Relaxed point defects in Nb2O5 (C2/m)

Each is one defect in a periodic cell, named by the atoms that it adds and removes. Nearby atoms may have rearranged, and its site needn't be the most stable one. Unless it was free, the lattice is the bulk crystal's, which may come from another functional.

Hf in place of one Nb atom (HfNb47O120, atomic moments summing to 0.8 μB), loosely relaxed in r2SCAN:
168
Lattice="0 11.3991 0 -14.3761 5.6996 0.0047 4.2024 5.6996 14.4938" pbc="T T T"
O -3.085 1.901 0.803
O -1.042 3.8 0.828
O -3.081 5.702 0.798
O -1.042 7.605 0.828
O -3.086 9.504 0.803
O -1.032 11.402 0.825
O -7.153 5.702 0.896
O -7.155 9.501 0.896
O -7.155 13.302 0.897
O -11.403 5.701 1.06
O -9.062 7.604 1.137
O -11.409 9.5 1.061
O -9.075 11.402 1.121
O -11.409 13.301 1.062
O -9.062 15.201 1.135
O -13.12 7.603 1.309
O -13.127 11.401 1.311
O -13.12 15.199 1.31
Nb -6.969 3.806 1.431
O -5.027 3.805 1.353
Nb -3.116 3.804 1.442
Nb -10.832 7.601 1.434
Nb -6.969 7.597 1.431
O -5.027 7.602 1.353
Nb -3.117 7.6 1.442
Nb -10.841 11.4 1.432
Nb -6.985 11.401 1.447
O -5.031 11.402 1.416
Nb -3.122 11.402 1.432
Nb -10.832 15.2 1.433
Nb -13.651 9.5 1.484
Nb -13.651 13.303 1.484
Nb -13.644 17.101 1.485
O -2.779 3.819 3.174
O -10.931 7.599 3.246
O -7.21 7.586 3.204
O -2.779 7.586 3.174
O -10.945 11.397 3.247
O -7.303 11.4 3.201
O -2.692 11.4 3.152
O -10.931 15.198 3.246
O -7.211 15.217 3.204
O 0.561 3.801 3.269
O 0.561 7.603 3.27
O 0.602 11.402 3.271
O -5.115 11.408 4.807
O -5.09 7.297 4.939
O -5.092 15.499 4.938
O -3.308 9.441 5.034
O -3.309 13.364 5.038
O -2.812 5.702 5.09
O -11.445 9.519 5.142
O -6.915 9.497 5.118
O -11.445 13.281 5.141
O -6.928 13.303 5.118
O -7.435 5.7 5.174
O 1.124 5.701 5.196
O 1.248 9.511 5.164
O 1.251 13.291 5.164
O -11.296 17.1 5.18
Nb -6.922 7.545 5.316
Nb -10.818 7.632 5.322
Nb -10.893 11.399 5.331
Nb -7.034 11.395 5.349
Hf -3.098 11.408 5.285
Nb -10.82 15.168 5.322
Nb -6.923 15.245 5.316
Nb 0.648 3.775 5.394
Nb -3.216 7.582 5.379
Nb 0.648 7.627 5.393
O -9.029 7.822 5.381
O -9.061 11.398 5.381
Nb 0.737 11.402 5.404
O -9.031 14.988 5.386
Nb -3.215 15.234 5.38
O -1.149 3.615 5.495
O -1.149 7.781 5.497
O -1.074 11.406 5.503
O -6.763 7.574 7.241
O -11.161 11.399 7.216
O -6.802 11.398 7.244
O -11.142 15.182 7.217
O -6.762 15.222 7.241
O -11.138 19.016 7.217
O 0.983 3.792 7.263
O -3.415 7.576 7.266
O 0.985 7.613 7.263
O -3.402 11.396 7.26
O 1.037 11.401 7.273
O -3.416 15.239 7.267
O -9.042 11.401 9.004
O -9.035 15.204 9.009
O -9.035 18.998 9.011
Nb -6.958 7.589 9.137
O -1.11 7.608 9.11
Nb -10.832 11.4 9.114
Nb -3.21 11.406 9.101
O -1.099 11.4 9.091
Nb -10.834 15.199 9.099
Nb -6.958 15.196 9.136
O -1.111 15.191 9.112
Nb -10.833 19.002 9.099
Nb -3.226 7.609 9.196
Nb 0.684 7.602 9.17
Nb -6.939 11.392 9.164
Nb 0.694 11.401 9.177
Nb -3.227 15.206 9.196
Nb 0.683 15.2 9.17
O 1.232 5.702 9.325
O -11.364 9.503 9.316
O -2.973 9.496 9.346
O 1.246 9.501 9.337
O -11.363 13.299 9.316
O -2.976 13.308 9.337
O 1.246 13.301 9.336
O -11.355 17.1 9.315
O -7.167 9.494 9.384
O -7.166 13.302 9.384
O -7.168 17.098 9.415
O -2.955 17.102 9.364
O -5.098 7.595 9.587
O -5.095 11.399 9.566
O -5.098 15.206 9.588
O 0.776 7.598 11.247
O -10.751 11.4 11.226
O 0.778 11.404 11.248
O -10.745 15.196 11.223
O 0.777 15.208 11.247
O -10.746 19.005 11.224
O -2.96 7.599 11.308
O -7.386 11.4 11.309
O -2.955 11.404 11.295
O -7.384 15.188 11.313
O -2.96 15.201 11.307
O -7.384 19.01 11.313
Nb 3.48 5.701 13.016
Nb 3.477 9.499 13.009
Nb 3.477 13.301 13.009
Nb 0.665 7.601 13.059
Nb -7.045 11.4 13.053
O -5.147 11.4 13.138
Nb -3.189 11.401 13.054
Nb 0.667 11.401 13.062
Nb -7.055 15.199 13.053
O -5.147 15.202 13.149
Nb -3.199 15.202 13.081
Nb 0.665 15.202 13.06
Nb -7.055 19.001 13.053
O -5.147 18.997 13.149
Nb -3.199 19 13.081
O 2.952 7.599 13.185
O 2.956 11.401 13.182
O 2.952 15.202 13.185
O -1.106 7.597 13.359
O 1.238 9.501 13.424
O -1.104 11.4 13.357
O 1.238 13.302 13.424
O -1.106 15.203 13.358
O 1.233 17.101 13.438
O -3.014 9.5 13.608
O -3.014 13.302 13.61
O -3.014 17.1 13.618
O -9.125 11.4 13.657
O -7.088 13.299 13.686
O -9.129 15.198 13.659
O -7.096 17.1 13.682
O -9.129 19.002 13.659
O -7.089 20.9 13.686

Hf in place of one Nb atom (HfNb47O120, charge +2, atomic moments summing to 0.8 μB), loosely relaxed in r2SCAN:
168
Lattice="0 11.3991 0 -14.3761 5.6996 0.0047 4.2024 5.6996 14.4938" pbc="T T T"
O -3.096 1.891 0.736
O -1.054 3.768 0.843
O -1.044 7.608 0.839
O -3.096 9.495 0.774
O -1.034 11.394 0.793
O -7.143 5.701 0.893
O -3.062 5.67 0.933
O -7.141 9.514 0.865
O -7.143 13.296 0.865
O -11.395 5.693 1.061
O -11.402 9.49 1.051
O -9.064 11.403 1.115
O -11.398 13.294 1.054
O -9.043 7.601 1.151
O -9.038 15.199 1.212
O -5.006 3.783 1.315
O -13.112 7.591 1.303
O -13.119 11.39 1.291
O -5.03 11.404 1.322
Nb -3.15 11.392 1.313
O -13.113 15.193 1.282
Nb -6.948 3.777 1.445
Nb -10.822 7.593 1.434
Nb -6.956 7.623 1.443
O -5.016 7.605 1.35
Nb -10.845 11.391 1.428
Nb -7.016 11.404 1.414
Nb -10.827 15.194 1.446
Nb -3.105 3.743 1.479
Nb -3.101 7.595 1.465
Nb -13.649 9.487 1.473
Nb -13.64 13.297 1.468
Nb -13.647 17.09 1.467
O -2.73 11.475 3.079
O -2.865 3.455 3.232
O -10.935 7.591 3.242
O -7.191 7.595 3.211
O -2.804 7.767 3.205
O -10.955 11.381 3.235
O -7.211 11.376 3.181
O 0.568 11.373 3.249
O -7.087 15.155 3.226
O 0.543 3.795 3.256
O 0.597 7.591 3.254
O -10.989 15.18 3.25
O -3.098 5.691 4.826
O -5.049 7.642 4.934
O -5.075 11.529 4.863
Hf -3.117 11.349 5.044
O -6.961 5.618 5.132
O 1.247 13.278 5.141
O -4.949 14.796 5.071
O 1.136 5.636 5.169
O -11.449 9.464 5.16
O -7.113 9.462 5.172
O 1.116 9.478 5.186
O -7.323 13.25 5.153
O -11.409 13.274 5.164
O -11.432 17.072 5.155
Nb -6.952 7.51 5.33
Nb -10.842 7.564 5.32
Nb -6.895 11.335 5.299
Nb -10.847 11.357 5.318
Nb -6.873 15.063 5.338
Nb -10.819 15.172 5.322
O -1.222 3.468 5.393
Nb 0.637 3.728 5.372
Nb -3.149 3.987 5.376
O -9.026 7.509 5.353
O -1.157 7.452 5.432
Nb 0.65 7.548 5.366
Nb -3.227 7.645 5.414
O -2.959 9.494 5.414
O -9.062 11.288 5.372
Nb 0.673 11.382 5.376
O -1.133 11.666 5.392
O -9.025 15.255 5.359
O -3.29 12.899 6.566
O 0.874 3.778 7.238
O -6.789 7.549 7.243
O -11.185 11.383 7.216
O -6.718 11.409 7.232
O -3.398 11.711 7.176
O -6.78 15.15 7.249
O -11.161 15.197 7.214
O -3.278 15.574 7.244
O -11.144 18.989 7.212
O -3.392 7.355 7.254
O 0.944 7.586 7.251
O 0.915 11.393 7.258
O -3.113 9.651 8.859
O -9.038 11.439 8.985
O -9.038 15.238 9.009
O -9.043 19.026 9.028
Nb -6.977 7.557 9.138
Nb 0.663 7.632 9.141
O -1.142 7.725 9.148
Nb -10.847 11.422 9.081
Nb -6.979 11.361 9.102
Nb -6.973 15.15 9.146
Nb -10.842 15.22 9.09
Nb -10.847 19.018 9.099
Nb -3.24 7.789 9.169
O -1.139 11.422 9.153
Nb 0.669 11.418 9.167
O -3.036 13.372 9.196
O -1.13 15.24 9.18
Nb 0.67 15.221 9.172
Nb -3.221 15.403 9.201
O 1.213 5.713 9.31
O -11.393 9.512 9.292
O 1.235 9.517 9.331
O -11.381 13.313 9.302
O 1.224 13.309 9.318
O -11.391 17.114 9.303
O -7.163 9.51 9.384
O -7.157 13.3 9.438
O -7.134 17.103 9.417
Nb -3.211 11.553 9.479
O -5.086 15.248 9.523
O -2.998 17.219 9.503
O -5.096 7.696 9.553
O -5.093 11.453 9.586
O 0.804 7.587 11.216
O -10.756 11.382 11.207
O -10.754 15.213 11.22
O 0.803 15.183 11.236
O -10.771 18.987 11.223
O -2.992 7.906 11.253
O -7.36 11.384 11.315
O 0.748 11.409 11.259
O -2.985 15.131 11.279
O -7.374 15.207 11.316
O -7.378 19.012 11.314
O -2.895 11.374 11.369
Nb 3.481 5.688 12.991
Nb 0.663 7.605 13.017
Nb 3.472 9.491 13.002
Nb 3.474 13.29 13.009
Nb 0.662 15.17 13.042
Nb -3.197 19.043 13.028
Nb -7.074 11.392 13.053
Nb 0.665 11.386 13.067
Nb -7.058 15.196 13.056
Nb -3.205 15.213 13.056
Nb -7.05 18.997 13.051
O -5.129 19 13.133
O 2.946 7.586 13.159
O -5.119 11.396 13.165
Nb -3.219 11.412 13.207
O 2.945 11.391 13.211
O -5.14 15.186 13.156
O 2.944 15.192 13.178
O -1.118 7.602 13.291
O -1.115 15.187 13.319
O 1.236 9.493 13.428
O -1.102 11.388 13.394
O 1.209 17.088 13.435
O 1.232 13.28 13.456
O -3.025 17.121 13.516
O -9.117 11.389 13.632
O -3.012 13.303 13.635
O -9.125 18.997 13.649
O -3.02 9.505 13.665
O -7.07 13.287 13.679
O -9.131 15.183 13.655
O -7.079 17.096 13.677
O -7.055 20.896 13.69

Si in place of one O atom (Nb48O119Si), loosely relaxed in r2SCAN:
168
Lattice="0 11.3991 0 -14.3761 5.6996 0.0047 4.2024 5.6996 14.4938" pbc="T T T"
O -3.109 1.918 0.775
O -0.984 3.77 0.826
O -7.073 5.699 0.837
O -3.055 5.701 0.784
O -0.984 7.629 0.829
O -3.109 9.485 0.776
O -1.111 11.406 0.789
O -7.201 9.477 0.866
O -7.205 13.321 0.866
O -9.09 7.376 1.124
O -11.413 9.439 1.107
O -9.085 11.397 1.121
O -11.413 13.355 1.108
O -9.09 15.424 1.128
Nb -10.872 7.3 1.202
O -5.069 11.404 1.22
Nb -10.872 15.496 1.202
O -13.125 11.397 1.291
Nb -6.969 3.807 1.406
O -5.027 3.81 1.368
Nb -3.107 3.804 1.417
O -13.106 7.5 1.421
Nb -6.971 7.59 1.406
O -5.027 7.592 1.366
Nb -3.108 7.596 1.417
Nb -10.857 11.397 1.449
Nb -6.981 11.399 1.4
Nb -3.114 11.399 1.397
O -13.108 15.295 1.416
Nb -13.568 9.474 1.488
Nb -13.568 13.32 1.489
Nb -13.752 17.095 1.825
O -2.763 3.796 3.154
O -7.25 7.593 3.179
O -2.766 7.604 3.155
O -7.195 11.399 3.179
O -2.954 11.397 3.156
O -7.249 15.2 3.179
O 0.593 3.819 3.264
O -10.856 7.201 3.301
O 0.596 7.581 3.266
O -10.948 11.399 3.261
O -10.86 15.595 3.301
O -0.366 11.386 3.36
Si -11.577 17.098 3.407
O -5.071 7.502 4.863
O -5.081 11.405 4.911
O -5.071 15.286 4.863
O -7.33 5.695 5.136
O -2.937 5.699 5.076
O -11.398 9.501 5.084
O -7.133 9.481 5.14
O -3.037 9.492 5.08
O 1.203 9.52 5.103
O -11.397 13.294 5.085
O -7.141 13.308 5.144
O -3.029 13.307 5.077
O 1.2 13.276 5.099
O -11.36 17.098 5.139
O 1.188 5.699 5.197
Nb 0.555 11.398 5.25
Nb -6.925 7.571 5.281
Nb -3.208 7.593 5.338
Nb -6.927 11.386 5.309
Nb -6.926 15.2 5.28
Nb -3.208 15.206 5.336
Nb 0.656 3.79 5.373
Nb 0.657 7.608 5.375
Nb -10.82 7.7 5.447
Nb -10.84 11.397 5.351
O -9.046 11.396 5.375
Nb -3.208 11.401 5.368
Nb -10.822 15.096 5.446
O -1.134 3.767 5.497
O -1.134 7.634 5.494
O -9.035 7.728 5.483
O -9.037 15.073 5.481
O -1.211 11.397 5.741
O 1.036 3.759 7.233
O -6.715 7.556 7.215
O -3.437 7.585 7.222
O 1.034 7.639 7.235
O -11.141 11.402 7.23
O -6.775 11.394 7.235
O -3.552 11.403 7.248
O 1.01 11.4 7.167
O -6.716 15.235 7.214
O -3.436 15.214 7.22
O -11.178 15.23 7.263
O -11.177 18.966 7.263
O -9.04 11.403 8.993
O -1.121 11.4 8.992
Nb 0.68 11.399 9.03
O -9.034 15.187 8.998
O -9.034 19.009 8.999
Nb -6.939 7.582 9.095
Nb -3.221 7.612 9.147
O -1.107 7.612 9.056
Nb 0.688 7.609 9.136
Nb -6.949 11.391 9.139
Nb -3.237 11.416 9.14
Nb -6.939 15.202 9.093
Nb -3.221 15.218 9.146
O -1.105 15.185 9.055
Nb 0.689 15.189 9.133
Nb -10.826 11.399 9.159
Nb -10.821 15.2 9.194
Nb -10.821 18.996 9.195
O 1.231 5.699 9.292
O -11.356 9.495 9.315
O -2.976 9.5 9.287
O 1.243 9.506 9.307
O -11.359 13.304 9.318
O -2.976 13.308 9.291
O 1.246 13.292 9.307
O -11.349 17.098 9.322
O -2.932 17.103 9.302
O -7.144 9.481 9.351
O -7.14 13.312 9.351
O -7.193 17.096 9.392
O -5.085 7.57 9.569
O -5.094 11.4 9.629
O -5.084 15.232 9.567
O 0.782 7.614 11.213
O -7.49 11.396 11.233
O -2.853 11.397 11.244
O 0.775 11.401 11.182
O 0.785 15.185 11.212
O -2.956 7.603 11.264
O -10.758 11.399 11.259
O -10.718 15.202 11.253
O -7.352 15.201 11.318
O -2.955 15.195 11.263
O -10.72 18.998 11.254
O -7.353 18.993 11.319
O -5.11 11.397 12.928
Nb 0.679 7.6 13.026
Nb -7.01 11.398 12.972
Nb -3.147 11.398 13.007
Nb 0.702 11.4 12.983
Nb -3.166 15.194 13.04
Nb 0.681 15.201 13.023
Nb -3.168 19.001 13.041
Nb 3.544 5.7 13.084
Nb 3.503 9.486 13.058
Nb 3.503 13.313 13.059
Nb -7.019 15.212 13.054
O -5.125 15.18 13.141
Nb -7.02 18.981 13.056
O -5.126 19.017 13.143
O 2.959 7.601 13.184
O 2.997 11.4 13.19
O 2.96 15.199 13.188
O -1.101 7.637 13.322
O -1.069 11.397 13.318
O -1.1 15.164 13.32
O 1.267 9.504 13.405
O 1.266 13.296 13.407
O 1.198 17.1 13.383
O -3.029 9.507 13.582
O -9.071 11.399 13.65
O -3.028 13.289 13.579
O -3.015 17.098 13.571
O -7.07 13.273 13.662
O -9.092 15.14 13.673
O -7.096 17.097 13.682
O -9.092 19.056 13.674
O -7.069 20.922 13.663

Si in place of one O atom (Nb48O119Si, charge +2), loosely relaxed in r2SCAN:
168
Lattice="0 11.3991 0 -14.3761 5.6996 0.0047 4.2024 5.6996 14.4938" pbc="T T T"
Si -9.077 5.703 0.692
O -1.157 11.4 0.739
O -3.142 1.913 0.804
O -1.03 3.787 0.848
O -3.059 5.702 0.822
O -1.028 7.617 0.848
O -3.142 9.49 0.803
O -7.347 5.701 0.887
O -7.241 9.499 0.886
O -7.239 13.301 0.885
O -11.422 9.446 1.105
O -9.093 11.405 1.125
O -11.425 13.354 1.106
O -9.097 7.304 1.164
O -9.098 15.501 1.168
O -5.031 3.872 1.328
O -5.029 7.537 1.325
O -13.185 7.552 1.327
O -13.14 11.401 1.272
O -5.094 11.402 1.319
O -13.187 15.251 1.323
Nb -6.915 3.711 1.434
Nb -3.072 3.8 1.433
Nb -3.067 7.601 1.432
Nb -6.91 7.689 1.433
Nb -10.868 11.4 1.433
Nb -7.035 11.398 1.427
Nb -3.177 11.4 1.404
Nb -11.127 7.319 1.487
Nb -13.613 9.513 1.494
Nb -13.61 13.29 1.494
Nb -11.129 15.483 1.486
Nb -13.818 17.101 1.571
O -2.788 11.398 3.131
O -2.776 3.786 3.167
O -2.776 7.615 3.167
O -7.193 7.677 3.182
O -10.995 11.399 3.234
O -7.252 11.398 3.189
O -7.194 15.113 3.183
O 0.596 3.8 3.266
O -11.039 7.344 3.264
O 0.601 7.607 3.266
O 0.406 11.399 3.335
O -11.044 15.453 3.263
O -5.107 11.397 4.846
O -5.102 7.589 4.924
O -5.102 15.204 4.924
O -3.029 5.701 5.037
O -3.033 9.496 5.047
O -3.033 13.307 5.044
O -7.223 5.694 5.063
O -11.417 9.484 5.107
O -11.418 13.313 5.107
O 1.187 5.7 5.178
O -7.206 9.486 5.178
O 1.168 9.505 5.187
O -7.205 13.3 5.18
O 1.169 13.294 5.184
O -9.081 7.595 5.32
Nb -6.968 7.575 5.349
Nb -3.231 7.601 5.343
Nb -10.87 11.398 5.306
O -9.074 11.398 5.326
Nb -6.963 11.385 5.305
Nb -3.236 11.407 5.273
O -9.081 15.201 5.317
Nb -6.968 15.195 5.35
Nb -3.231 15.212 5.342
O -11.453 17.098 5.277
Nb 0.651 3.8 5.405
Nb -10.878 7.595 5.374
Nb 0.651 7.599 5.406
Nb 0.628 11.4 5.442
Nb -10.879 15.202 5.372
O -1.147 3.804 5.476
O -1.147 7.593 5.472
O -1.173 11.399 5.556
O -3.414 7.581 7.229
O -11.144 11.398 7.211
O -6.773 11.393 7.218
O -3.475 11.403 7.167
O -3.417 15.222 7.228
O 0.99 3.798 7.273
O -6.817 7.53 7.261
O 0.989 7.604 7.273
O 0.98 11.403 7.304
O -11.145 15.169 7.256
O -6.819 15.254 7.261
O -11.147 19.027 7.257
Nb -3.241 11.412 9.048
Nb -3.234 7.613 9.143
O -1.123 7.597 9.124
Nb -10.847 11.397 9.091
O -9.042 11.396 9.071
Nb -6.957 11.387 9.097
O -1.128 11.398 9.148
Nb -10.846 15.196 9.138
O -9.047 15.206 9.072
Nb -3.234 15.211 9.142
O -1.123 15.199 9.122
Nb -10.846 18.999 9.139
O -9.047 18.987 9.071
Nb -6.971 7.581 9.167
Nb 0.672 7.598 9.166
Nb 0.67 11.399 9.179
Nb -6.972 15.193 9.168
Nb 0.672 15.198 9.165
O 1.225 5.699 9.35
O -11.379 9.502 9.339
O -2.98 9.508 9.271
O -11.379 13.294 9.34
O -2.979 13.298 9.272
O -11.379 17.098 9.344
O -2.983 17.102 9.334
O -7.164 9.495 9.389
O 1.227 9.5 9.358
O -7.165 13.292 9.391
O 1.227 13.298 9.36
O -5.09 11.399 9.518
O -7.162 17.093 9.499
O -5.098 7.607 9.564
O -5.099 15.189 9.563
O -10.803 11.398 11.229
O -3.009 11.397 11.205
O -2.988 7.622 11.273
O 0.751 7.624 11.253
O -7.217 11.396 11.314
O 0.805 11.4 11.273
O -10.754 15.196 11.257
O -2.989 15.177 11.273
O 0.751 15.177 11.253
O -10.754 19.001 11.257
O -7.348 15.144 11.381
O -7.348 19.05 11.38
Nb 3.453 5.699 13.007
Nb 3.487 9.48 13.035
Nb -2.982 11.399 12.962
Nb 3.488 13.317 13.035
Nb -3.198 15.195 13.037
Nb -3.197 19.002 13.037
Nb 0.642 7.606 13.051
Nb -7.131 11.399 13.068
Nb 0.75 11.4 13.063
Nb -7.038 15.178 13.121
Nb 0.641 15.192 13.05
Nb -7.037 19.019 13.121
O 2.925 7.594 13.195
O 2.969 11.399 13.217
O -5.138 15.121 13.208
O 2.926 15.204 13.195
O -5.138 19.077 13.207
O -1.135 7.626 13.368
O 1.253 9.501 13.442
O -1.06 11.398 13.389
O 1.253 13.298 13.441
O -1.136 15.173 13.367
O 1.176 17.099 13.391
O -5.028 11.399 13.515
O -2.993 9.522 13.593
O -9.116 11.4 13.622
O -2.991 13.276 13.592
O -3.043 17.099 13.571
O -9.117 15.144 13.681
O -7.084 17.099 13.685
O -9.117 19.054 13.68
O -7.093 13.228 13.753
O -7.093 20.969 13.755

Si in place of one O atom (Nb48O119Si, charge +4), loosely relaxed in r2SCAN:
168
Lattice="0 11.3991 0 -14.3761 5.6996 0.0047 4.2024 5.6996 14.4938" pbc="T T T"
O -3.062 1.926 0.805
O -1.027 3.841 0.844
O -3.071 5.722 0.821
O -1.02 7.658 0.835
O -3.058 9.527 0.798
O -0.986 11.446 0.773
O -7.1 5.7 0.914
O -7.123 9.504 0.914
O -7.13 13.329 0.876
O -11.353 5.778 1.007
O -11.363 13.399 1
O -11.37 9.585 1.078
O -9.039 11.444 1.111
O -9.036 15.251 1.147
O -9.033 7.662 1.223
O -13.061 15.277 1.234
O -5.019 7.648 1.346
O -13.087 7.671 1.311
Nb -6.905 11.409 1.338
O -13.097 11.474 1.324
O -5.027 3.817 1.379
O -4.996 11.431 1.367
Nb -3.05 11.412 1.429
Nb -10.798 11.491 1.421
Nb -10.814 15.284 1.443
Nb -13.606 17.17 1.445
Nb -6.961 3.797 1.486
Nb -3.107 3.814 1.475
Nb -6.954 7.58 1.473
Nb -3.108 7.61 1.455
Nb -10.817 7.687 1.487
Nb -13.639 9.573 1.497
Nb -13.623 13.374 1.474
O -7.297 11.473 3.127
O -2.819 3.765 3.221
O -2.827 7.568 3.204
O -2.751 11.368 3.174
O 0.584 11.424 3.231
O -10.902 11.494 3.248
O -10.925 15.259 3.243
O 0.553 3.84 3.284
O -7.157 7.425 3.259
O -10.986 7.624 3.282
O 0.622 7.698 3.26
O -7.197 15.186 3.281
O -5.078 11.35 4.794
O -5.097 7.54 5.027
O -5.1 15.11 4.982
O -3.049 5.625 5.148
O -7.255 9.425 5.053
O -3.041 9.444 5.145
Nb -6.965 11.269 5.057
O -3.014 13.245 5.138
O 1.173 5.707 5.167
O -11.433 9.504 5.172
O 1.193 9.509 5.197
O -11.413 13.313 5.193
O 1.159 13.306 5.2
O -11.44 17.102 5.187
Nb -6.971 7.484 5.338
Nb -3.236 11.336 5.337
Nb -10.858 11.382 5.28
Nb 0.633 11.391 5.343
O -7.254 13.206 5.314
Nb -10.862 15.196 5.323
Nb 0.63 3.8 5.385
O -9.079 7.533 5.378
Nb -3.211 7.526 5.38
Nb -10.875 7.587 5.357
O -1.144 7.551 5.436
Nb 0.654 7.593 5.383
Nb -6.957 15.058 5.354
Nb -3.232 15.127 5.426
O -9.067 15.177 5.398
O -9.075 11.322 5.467
O -1.164 11.346 5.473
O -7.173 17.018 5.519
O -1.168 3.77 5.551
O -6.611 11.157 7.073
O -11.282 11.427 7.208
O 0.937 3.836 7.295
O -3.342 7.492 7.298
O 0.897 7.632 7.296
O -6.855 7.811 7.299
O -3.518 11.338 7.259
O 0.925 11.406 7.266
O -3.526 15.071 7.346
O -11.141 15.229 7.258
O -11.172 19.029 7.261
O -6.704 14.927 7.369
O -9.108 11.318 8.732
Nb -7.205 11.213 8.776
Nb -10.977 11.373 9.035
O -9.037 15.1 9.018
Nb -3.205 11.236 9.127
O -1.2 11.21 9.101
Nb 0.636 11.367 9.123
Nb -10.919 15.174 9.113
Nb -7.12 15.201 9.149
O -1.235 15.285 9.091
Nb -10.861 18.977 9.13
O -9.046 18.952 9.072
Nb -3.267 7.404 9.206
O -1.219 7.468 9.174
Nb -6.969 7.619 9.152
Nb 0.606 7.577 9.179
Nb -3.19 15.011 9.226
Nb 0.618 15.175 9.161
O -6.947 17.029 9.236
O 1.21 5.697 9.333
O -11.453 9.487 9.315
O 1.226 9.484 9.33
O -11.425 13.292 9.312
O 1.126 13.291 9.315
O -11.432 17.093 9.308
O -3.285 9.412 9.388
O -2.941 13.177 9.417
O -3.545 16.941 9.429
O -5.167 7.653 9.599
O -7.135 9.581 9.625
O -5.24 11.688 9.633
O -7.31 13.033 9.7
O -5.278 14.403 9.955
Si -5.869 12.932 10.554
O -10.636 11.426 11.135
O 0.766 7.631 11.236
O 0.786 11.413 11.219
O -10.702 15.248 11.217
O 0.73 15.224 11.224
O -10.779 19.018 11.225
O -2.947 7.517 11.295
O -3.08 11.345 11.304
O -2.947 15.152 11.317
O -7.429 15.296 11.335
O -7.392 18.912 11.293
Nb 3.574 5.748 12.93
Nb 3.511 9.523 13.008
Nb 0.77 11.429 13.024
Nb -6.813 11.628 13.035
Nb 3.501 13.358 13.018
Nb 0.683 15.244 13.047
Nb -7.043 19.122 13.023
Nb 0.681 7.624 13.056
O 2.987 7.627 13.135
Nb -2.998 11.39 13.093
O -5.128 15.234 13.113
Nb -3.178 15.189 13.097
Nb -7.041 15.335 13.079
O 2.992 15.259 13.14
Nb -3.189 19.008 13.067
O -5.128 19.059 13.134
O 2.973 11.436 13.185
O -1.094 7.629 13.347
O -1.034 11.439 13.342
O -5.051 11.478 13.349
O 1.28 9.527 13.412
O -7.05 9.673 13.414
O 1.275 13.338 13.412
O -1.088 15.235 13.366
O 1.26 17.132 13.405
O -9.02 11.52 13.502
O -2.988 9.512 13.616
O -3.001 13.305 13.638
O -3.002 17.11 13.639
O -9.096 19.066 13.645
O -7.039 13.405 13.739
O -9.102 15.25 13.682
O -7.053 17.19 13.691
